Relaxed surfaces of PBiSn4Te4 (I4/m)

Miller indices refer to the conventional cell with roughly a = 9.9 Å, c = 6.2 Å. A slab's termination, or an adsorbate's site, needn't be the most stable one. Unless it was free, the lattice is the bulk crystal's, which may come from another functional.

A (001) slab (4 Bi, 4 P, 16 Sn and 16 Te atoms), relaxed in r2SCAN with the first 20 atoms held:
40
Lattice="9.9005 0 0 0 9.9005 0 0 0 23.8396" pbc="T T F"
P 0 0 10.357
Sn 7.241 0.962 10.357
Te 4.001 1.957 10.357
Sn 0.962 2.66 10.357
Te 7.943 4.001 10.357
Bi 4.95 4.95 10.357
Te 1.957 5.9 10.357
Sn 8.938 7.241 10.357
Te 5.9 7.943 10.357
Sn 2.66 8.938 10.357
Bi 0 0 13.483
Te 6.908 0.95 13.483
Sn 3.988 2.29 13.483
Te 0.95 2.993 13.483
Sn 7.61 3.988 13.483
P 4.95 4.95 13.483
Sn 2.29 5.913 13.483
Te 8.951 6.908 13.483
Sn 5.913 7.61 13.483
Te 2.993 8.951 13.483
Te 6.921 0.965 7.297
Te 0.965 2.979 7.297
Te 8.936 6.921 7.297
Te 2.979 8.936 7.297
Sn 3.98 2.279 7.402
Sn 7.621 3.98 7.402
Sn 2.279 5.92 7.402
Sn 5.92 7.621 7.402
Bi 0 0 7.645
P 4.95 4.95 7.659
P 0 0 16.18
Bi 4.95 4.95 16.194
Sn 7.229 0.97 16.438
Sn 0.97 2.671 16.438
Sn 8.931 7.229 16.438
Sn 2.671 8.931 16.438
Te 3.985 1.971 16.542
Te 7.929 3.985 16.542
Te 1.971 5.915 16.542
Te 5.915 7.929 16.542

A (310) slab (4 Bi, 4 P, 16 Sn and 16 Te atoms), relaxed in r2SCAN with the first 20 atoms held:
40
Lattice="6.2531 0 0 3.1265 15.654 0 0 0 24.4588" pbc="T T F"
Sn 6.253 3.203 10.361
Te 3.127 9.384 10.619
Sn 6.253 15.351 10.592
Te 6.253 0.009 10.709
Te 3.127 3.085 10.673
Te 6.253 6.307 10.655
Sn 6.253 9.696 10.736
Bi 3.127 12.523 10.664
P 6.253 12.523 10.664
Sn 3.127 6.19 10.967
Sn 6.253 12.595 13.492
Te 6.253 3.122 13.749
Sn 3.127 9.089 13.723
Te 3.127 0.045 13.786
P 3.127 6.262 13.795
Bi 6.253 6.262 13.795
Te 6.253 9.401 13.84
Te 3.127 12.478 13.803
Sn 3.127 3.434 13.867
Sn 3.127 15.582 14.098
Te 3.127 6.219 7.57
Sn 3.127 9.437 7.634
Te 3.127 12.526 7.62
Te 6.253 15.642 7.591
Sn 6.253 0.393 7.739
Bi 3.127 3.191 7.722
P 6.253 3.158 7.721
Sn 6.253 5.916 7.666
Te 6.253 9.385 7.664
Sn 6.253 12.389 7.951
Sn 3.127 6.396 16.508
Sn 6.253 2.737 16.72
P 3.127 15.627 16.738
Bi 6.253 15.594 16.737
Te 6.253 6.259 16.839
Sn 6.253 9.348 16.825
Te 3.127 9.4 16.794
Sn 3.127 12.869 16.793
Te 3.127 3.142 16.868
Te 6.253 12.566 16.889

A (110) slab (2 Bi, 2 P, 8 Sn and 8 Te atoms), relaxed in r2SCAN with the first 8 atoms held:
20
Lattice="6.2531 0 0 3.1265 7.0007 0 0 0 27.0361" pbc="T T F"
Sn 6.253 2.561 11.218
Te 3.127 2.788 11.462
Sn 3.127 5.8 12.579
Te 6.253 5.556 12.805
Te 6.253 1.445 14.231
Sn 3.127 1.2 14.457
Te 3.127 4.213 15.574
Sn 6.253 4.439 15.818
Te 3.127 1.369 7.288
Sn 6.253 1.187 7.687
Te 6.253 4.082 8.483
Sn 3.127 4.047 8.74
Bi 6.253 6.988 9.974
P 6.253 0.044 10.088
P 6.253 6.957 16.948
Bi 6.253 0.013 17.062
Sn 3.127 2.954 18.296
Te 6.253 2.918 18.553
Sn 6.253 5.814 19.349
Te 3.127 5.632 19.748

A (112) slab (4 Bi, 4 P, 16 Sn and 16 Te atoms), relaxed in r2SCAN with the first 16 atoms held:
40
Lattice="7.6671 0 0 0 14.0014 0 0 0 25.2979" pbc="T T F"
Te 6.348 9.788 10.632
Sn 6.571 2.561 10.732
P 0 0 11.222
Bi 0 7.001 11.222
Sn 1.096 11.44 11.711
Te 1.319 4.213 11.811
Sn 2.339 1.2 12.266
Te 2.545 8.445 12.358
Te 3.847 12.557 12.94
Sn 4.054 5.8 13.032
Te 5.073 2.788 13.487
Sn 5.296 9.562 13.587
Bi 6.392 0 14.076
P 6.392 7.001 14.076
Sn 7.488 4.439 14.566
Te 0.044 11.214 14.665
Te 6.426 12.643 7.255
Sn 6.769 5.792 7.569
Te 7.571 2.941 7.748
Sn 7.589 10.012 7.91
Bi 1.074 0.005 8.744
P 1.173 6.901 8.798
Te 2.452 11.208 8.88
Sn 2.224 4.416 8.967
Sn 3.483 8.213 9.55
Te 3.826 1.411 9.576
Te 5.152 5.544 10.031
Sn 5.28 12.861 9.959
Te 1.24 1.457 15.267
Sn 1.112 8.141 15.339
Te 2.566 5.589 15.722
Sn 2.91 12.789 15.748
Sn 4.169 2.585 16.331
Te 3.94 9.794 16.418
P 5.219 0.099 16.5
Bi 5.318 6.995 16.554
Sn 6.471 10.99 17.387
Te 6.488 4.06 17.55
Sn 7.29 1.208 17.729
Te 7.633 8.359 18.043
